Relaxed structures from a DFT study of an O vacancy in amorphous In-Ga-Zn oxide (In:Ga:Zn = 2:1:2)

They can include metastable forms and reference structures, such as a clean host or a free molecule. Learned potentials proposed many of the starting structures, and made any amorphous part.

A periodic cell (Ga14In28O90Zn28), relaxed in HSE06:
160
Lattice="12.817 0 0 0 12.817 0 0 0 12.817" pbc="T T T"
Zn 6.19 0.665 0.001
Ga 0.71 0.004 0.117
O 2.152 6.06 0.101
Ga 3.263 7.567 0.059
Zn 8.391 7.921 0.097
O 2.402 9.136 0.092
O 5.856 8.998 0.398
O 7.038 11.807 0.643
O 2.356 3.427 0.694
Zn 10.694 10.985 0.652
O 7.658 6.245 0.809
O 8.857 9.646 0.756
O 11.981 9.488 0.913
O 11.945 12.518 0.906
O 2.201 0.577 1.073
O 12.249 2.834 1.12
O 5.185 1.867 1.246
Zn 10.987 7.832 1.203
O 9.161 1.395 1.403
Zn 11.027 4.415 1.374
Zn 5.895 7.291 1.407
Ga 5.854 10.531 1.416
O 4.145 11.16 1.385
O 12.046 6.118 1.456
Zn 11.154 1.233 1.654
Zn 3.017 5.226 1.735
O 3.952 7.139 1.767
Ga 1.087 3.037 1.964
Zn 8.28 12.423 2.014
Ga 2.882 12.113 2.261
Ga 5.551 3.006 2.61
Zn 0.154 9.692 2.567
O 9.801 11.23 2.55
O 4.479 4.507 2.742
O 9.749 7.88 2.668
Ga 8.875 9.569 2.725
O 1.294 11.272 2.664
In 8.156 5.665 2.824
O 7.035 10.115 2.772
O 7.255 3.691 2.889
O 9.896 4.225 2.945
O 1.361 4.72 2.967
O 1.212 8.162 3.01
In 0.261 6.438 3.249
O 6.472 7.028 3.292
Zn 3.117 8.281 3.315
In 8.791 2.269 3.367
O 1.296 2.099 3.526
O 10.725 1.207 3.572
O 7.713 0.431 3.657
O 4.29 9.637 3.993
O 3.124 12.579 4.013
In 4.934 5.857 4.236
In 10.774 11.986 4.235
O 5.316 2.248 4.283
O 12.186 10.34 4.339
In 6.309 9.091 4.377
Ga 0.939 11.591 4.433
Zn 12.365 1.753 4.462
Zn 10.141 7.65 4.607
Zn 1.195 3.829 4.736
O 8.735 9.218 4.677
In 3.436 1.65 4.809
O 8.915 6.076 4.793
O 11.763 6.134 4.786
O 3.335 6.939 4.813
In 10.325 4.481 5.027
O 12.598 -0.001 5.186
Ga 7.488 12.293 5.211
O 8.767 2.964 5.419
Zn 6.672 3.191 5.421
O 12.194 3.404 5.436
O 6.17 11.006 5.536
In 3.882 11.086 5.465
O 6.224 5.143 5.643
O 9.276 11.87 5.656
O 2.656 3.277 5.769
O 1.762 10.734 5.801
Zn 7.52 6.635 5.986
O 6.251 8.071 6.128
O 10.998 8.265 6.342
In 0.072 9.556 6.401
O 3.88 0.295 6.456
In 9.615 9.94 6.486
O 7.316 0.67 6.603
O 0.995 7.698 6.587
In 3.1 7.562 6.796
In 12.168 6.456 6.888
O 3.88 9.598 7.135
In 9.001 1.645 7.194
O 11.024 1.643 7.19
O 5.933 3.003 7.202
O 10.69 4.8 7.179
O 11.428 10.894 7.193
Zn 12.061 12.777 7.192
Ga 11.939 3.254 7.444
O 3.862 5.742 7.52
In 6.011 9.672 7.479
In 5.508 1.026 7.578
O 0.608 4.545 7.562
In 2.675 4.044 7.705
In 5.845 4.981 7.788
Zn 2.548 0.657 7.851
O 7.739 6.152 7.914
O 8.146 9.866 7.949
O 0.696 0.689 8.181
O 5.797 11.671 8.305
O 3.372 2.316 8.542
In 9.187 4.825 8.625
O 8.513 2.948 8.754
O 0.673 9.73 8.781
O 2.767 7.82 9.004
In 2.822 9.979 8.962
Zn 7.68 11.498 9.04
O 12.32 6.498 9.082
O 6.106 8.309 9.091
Zn 11.525 10.215 9.09
O 8.851 0.199 9.27
In 8.195 8.039 9.253
O 2.832 12.076 9.281
O 11.924 3.416 9.378
O 10.252 8.776 9.385
Ga 0.311 4.845 9.537
Zn 0.907 7.88 9.504
O 5.737 1.276 9.655
O 5.162 4.746 9.727
Zn 3.83 6.272 9.836
O 2.183 4.831 9.862
O 11.667 11.945 9.935
Zn 7.634 1.709 9.973
In 0.851 12.559 10.025
O 9.229 6.089 10.223
In 4.95 12.093 10.191
In 4.409 2.89 10.286
In 10.984 7.327 10.594
Ga 10.147 12.706 10.586
O 4.084 10.174 10.68
O 6.824 11.101 10.79
In 5.662 8.827 11.061
O 7.829 8.716 11.244
O 0.079 7.88 11.356
O 0.644 1.263 11.523
O 10.361 1.508 11.474
In 11.987 2.772 11.451
O 0.041 4.681 11.502
O 4.416 7.182 11.504
Zn 2.086 4.42 11.796
O 7.432 1.87 11.875
O 1.266 11.386 11.863
O 9.61 11.529 11.883
O 4.443 12.805 12.04
Ga 8.028 10.612 12.114
Zn 8.942 5.506 12.153
Zn 0.606 9.513 12.38
Zn 3.262 10.842 12.392
O 10.173 7.052 12.463
Ga 9.034 2.233 12.593
O 9.848 3.897 12.642
Zn 0.255 6.351 12.626
In 3.542 1.804 12.738

A periodic cell (Ga14In28O90Zn28), relaxed in r2SCAN:
160
Lattice="12.817 0 0 0 12.817 0 0 0 12.817" pbc="T T T"
Zn 6.194 0.666 0.018
Ga 0.706 0.012 0.123
O 2.145 6.05 0.128
Ga 3.255 7.558 0.077
Zn 8.377 7.906 0.113
O 2.381 9.12 0.147
O 5.853 8.981 0.416
Zn 10.691 10.992 0.638
O 7.038 11.799 0.629
O 2.375 3.436 0.694
O 8.862 9.639 0.747
O 7.629 6.235 0.807
O 11.964 9.484 0.872
O 11.929 12.524 0.897
O 2.182 0.638 1.09
O 12.271 2.817 1.119
Zn 10.991 7.832 1.21
O 5.178 1.843 1.271
O 9.165 1.38 1.4
Zn 11.041 4.398 1.379
Zn 5.884 7.281 1.428
Ga 5.858 10.526 1.421
O 4.148 11.155 1.401
O 12.036 6.111 1.477
Zn 11.157 1.238 1.661
Zn 3.023 5.215 1.75
O 3.941 7.133 1.798
Ga 1.115 3.001 1.968
Zn 8.279 12.421 1.992
Ga 2.878 12.135 2.224
Zn 0.166 9.706 2.491
O 9.797 11.237 2.535
Ga 5.548 2.988 2.633
O 1.275 11.291 2.573
O 9.724 7.863 2.66
Ga 8.874 9.576 2.715
O 4.462 4.483 2.777
In 8.155 5.657 2.822
O 7.04 10.131 2.776
O 7.252 3.68 2.881
O 9.906 4.214 2.946
O 1.369 4.702 2.961
O 1.19 8.213 3.121
In 0.284 6.436 3.254
O 6.463 7.021 3.308
Zn 3.113 8.287 3.326
In 8.789 2.265 3.372
O 7.725 0.408 3.649
O 10.742 1.229 3.581
O 1.331 2.09 3.556
O 4.302 9.627 3.989
O 3.007 12.56 4.019
O 12.153 10.353 4.223
In 10.771 12.003 4.225
O 5.324 2.202 4.3
In 4.915 5.845 4.278
In 6.33 9.071 4.379
Ga 1.032 11.678 4.36
Zn 12.384 1.75 4.487
Zn 10.128 7.634 4.581
Zn 1.201 3.861 4.746
O 8.718 9.23 4.674
In 3.403 1.662 4.799
O 8.92 6.068 4.796
O 11.786 6.119 4.802
O 3.281 6.925 4.821
In 10.332 4.466 5.036
Ga 7.481 12.289 5.212
O 12.626 12.802 5.176
O 8.769 2.945 5.436
O 12.219 3.397 5.448
Zn 6.677 3.144 5.462
O 6.176 10.99 5.545
In 3.878 11.071 5.474
O 6.257 5.121 5.646
O 1.751 10.675 5.705
O 9.288 11.905 5.702
O 2.69 3.337 5.752
Zn 7.534 6.632 5.985
O 6.228 8.035 6.139
In 0.005 9.505 6.087
O 10.97 8.243 6.282
O 3.851 0.282 6.439
In 9.616 9.94 6.494
O 7.277 0.706 6.565
O 0.968 7.768 6.69
In 3.09 7.578 6.811
In 12.171 6.45 6.915
O 3.872 9.605 7.147
In 9.026 1.571 7.2
O 11.063 1.606 7.181
O 5.858 3.011 7.212
O 10.705 4.785 7.182
O 11.507 10.819 7.16
Zn 12.085 12.721 7.197
Ga 11.959 3.235 7.447
O 3.881 5.766 7.537
In 6.007 9.661 7.483
In 5.478 1.017 7.587
O 0.624 4.553 7.571
In 2.703 4.048 7.709
In 5.87 4.999 7.797
Zn 2.545 0.642 7.87
O 7.779 6.158 7.912
O 8.141 9.856 7.957
O 0.706 0.617 8.201
O 5.8 11.671 8.303
O 3.371 2.298 8.547
In 9.213 4.794 8.645
O 8.487 2.926 8.727
O 2.755 7.817 9.022
In 2.862 9.974 9.018
Zn 7.678 11.492 9.033
O 12.34 6.515 9.102
O 6.086 8.274 9.091
Zn 11.563 10.168 9.071
O 8.835 0.205 9.226
In 8.197 8.005 9.241
O 10.273 8.742 9.345
O 0.739 9.896 9.251
O 2.902 12.086 9.295
O 11.915 3.425 9.372
Ga 0.324 4.851 9.546
Zn 0.912 7.919 9.576
O 5.742 1.275 9.671
O 5.182 4.764 9.744
Zn 3.833 6.275 9.835
O 2.205 4.832 9.873
O 11.613 11.941 9.857
Zn 7.629 1.718 9.971
In 0.849 12.377 10.015
In 4.961 12.096 10.214
In 4.418 2.901 10.288
O 9.222 6.064 10.25
In 10.977 7.313 10.618
Ga 10.131 12.708 10.557
O 4.106 10.164 10.74
O 6.836 11.09 10.778
In 5.675 8.798 11.076
O 7.846 8.698 11.243
O 10.345 1.512 11.441
In 12.018 2.732 11.435
O 0.073 7.836 11.408
O 0.65 1.204 11.483
O 0.055 4.663 11.509
O 4.406 7.16 11.52
Zn 2.103 4.424 11.801
O 7.426 1.862 11.876
O 1.293 11.37 11.927
O 9.605 11.544 11.877
Ga 8.035 10.604 12.105
O 4.448 12.799 12.075
Zn 8.93 5.491 12.174
Zn 0.605 9.507 12.335
Zn 3.261 10.814 12.425
O 10.159 7.035 12.492
Ga 9.037 2.226 12.59
In 3.548 1.81 12.725
O 9.851 3.891 12.662
Zn 0.244 6.318 12.652

A periodic cell (Ga14In28O90Zn28), relaxed in HSE06:
160
Lattice="12.817 0 0 0 12.817 0 0 0 12.817" pbc="T T T"
Zn 6.207 0.682 0.011
O 2.155 6.028 0.11
Ga 3.26 7.535 0.072
Zn 8.37 7.922 0.115
O 2.383 9.091 0.128
Ga 0.725 12.815 0.121
O 5.852 8.985 0.416
Zn 10.707 10.996 0.648
O 7.038 11.81 0.647
O 2.366 3.418 0.704
O 7.625 6.249 0.829
O 8.849 9.65 0.751
O 11.974 9.482 0.878
O 11.953 12.526 0.906
O 2.205 0.611 1.079
O 12.258 2.827 1.119
Zn 10.983 7.833 1.187
O 5.19 1.878 1.255
O 9.162 1.399 1.402
Zn 11.015 4.395 1.364
Zn 5.878 7.286 1.438
Ga 5.863 10.53 1.415
O 4.152 11.158 1.399
O 12.029 6.109 1.457
Zn 11.157 1.24 1.645
Zn 3.017 5.201 1.748
O 3.933 7.128 1.795
Ga 1.091 3.019 1.966
Zn 8.284 12.435 2.005
Ga 2.889 12.132 2.238
Zn 0.18 9.702 2.499
O 9.796 11.239 2.537
Ga 5.537 2.996 2.635
O 1.296 11.282 2.594
O 9.748 7.894 2.657
Ga 8.874 9.581 2.719
O 4.471 4.5 2.78
In 8.13 5.641 2.828
O 7.033 10.117 2.775
O 7.242 3.675 2.929
O 9.891 4.221 2.952
O 1.355 4.715 2.964
O 1.176 8.186 3.121
In 0.25 6.429 3.236
O 6.456 7.02 3.318
Zn 3.103 8.284 3.34
In 8.8 2.266 3.375
O 1.297 2.099 3.541
O 10.734 1.214 3.569
O 7.732 0.422 3.665
O 4.291 9.635 4.007
O 3.011 12.572 4.031
O 12.163 10.359 4.23
In 10.78 11.997 4.211
O 5.301 2.207 4.292
In 4.909 5.864 4.267
In 6.317 9.094 4.384
Ga 1.031 11.677 4.37
Zn 12.365 1.75 4.478
Zn 10.106 7.639 4.577
Zn 1.19 3.84 4.734
O 8.717 9.229 4.673
In 3.416 1.647 4.836
O 8.902 6.067 4.787
O 11.787 6.115 4.802
O 3.303 6.943 4.845
In 10.324 4.484 5.03
Ga 7.507 12.283 5.217
O 12.619 12.8 5.166
O 8.777 2.955 5.431
Zn 6.672 3.17 5.425
O 12.194 3.4 5.443
O 6.176 11.007 5.543
In 3.871 11.067 5.488
O 6.218 5.129 5.648
O 1.749 10.676 5.708
O 9.307 11.867 5.667
O 2.654 3.295 5.767
Zn 7.507 6.629 5.984
O 6.244 8.071 6.135
In 0.001 9.51 6.085
O 10.974 8.243 6.274
O 3.872 0.275 6.459
In 9.62 9.932 6.485
O 7.335 0.666 6.602
O 0.96 7.783 6.697
In 3.08 7.581 6.824
In 12.171 6.46 6.907
In 9.033 1.62 7.204
O 11.061 1.616 7.185
O 5.9 2.984 7.192
O 10.688 4.801 7.185
O 3.876 9.604 7.159
O 11.507 10.806 7.163
Zn 12.09 12.725 7.186
Ga 11.942 3.258 7.428
O 0.61 4.579 7.546
O 3.862 5.757 7.53
In 6.018 9.672 7.485
In 5.521 0.994 7.572
In 2.673 4.058 7.701
In 5.84 4.965 7.783
Zn 2.57 0.642 7.918
O 7.731 6.151 7.909
O 8.157 9.861 7.95
O 0.725 0.535 8.212
O 5.814 11.665 8.315
O 3.349 2.329 8.544
In 9.173 4.824 8.618
O 8.513 2.944 8.739
O 2.755 7.821 9.019
In 2.882 9.968 9.031
Zn 7.696 11.498 9.037
O 12.333 6.514 9.096
O 6.106 8.31 9.097
Zn 11.562 10.175 9.072
O 8.848 0.214 9.256
O 11.969 3.4 9.347
In 8.197 8.031 9.252
O 0.759 9.905 9.276
O 2.924 12.068 9.318
O 10.268 8.741 9.354
Ga 0.323 4.856 9.533
O 5.735 1.278 9.646
Zn 0.908 7.924 9.574
O 5.171 4.74 9.724
Zn 3.828 6.261 9.835
O 2.192 4.84 9.859
O 11.611 11.926 9.899
Zn 7.628 1.718 9.966
In 0.854 12.322 10.018
O 9.214 6.08 10.222
In 4.978 12.093 10.221
In 4.406 2.885 10.275
In 10.97 7.31 10.606
Ga 10.137 12.717 10.582
O 4.128 10.161 10.745
O 6.856 11.114 10.788
In 5.679 8.792 11.082
O 7.833 8.706 11.244
In 12.064 2.691 11.381
O 0.057 7.814 11.402
O 0.665 1.171 11.471
O 10.368 1.529 11.46
O 0.057 4.626 11.493
O 4.414 7.159 11.513
Zn 2.107 4.398 11.792
O 7.443 1.869 11.869
O 1.299 11.352 11.933
O 9.607 11.563 11.904
O 4.477 0.006 12.064
Ga 8.038 10.626 12.119
Zn 8.904 5.51 12.156
Zn 0.605 9.485 12.336
Zn 3.261 10.787 12.43
O 10.141 7.046 12.468
Ga 9.042 2.243 12.59
Zn 0.252 6.287 12.636
In 3.557 1.808 12.732
O 9.79 3.92 12.683
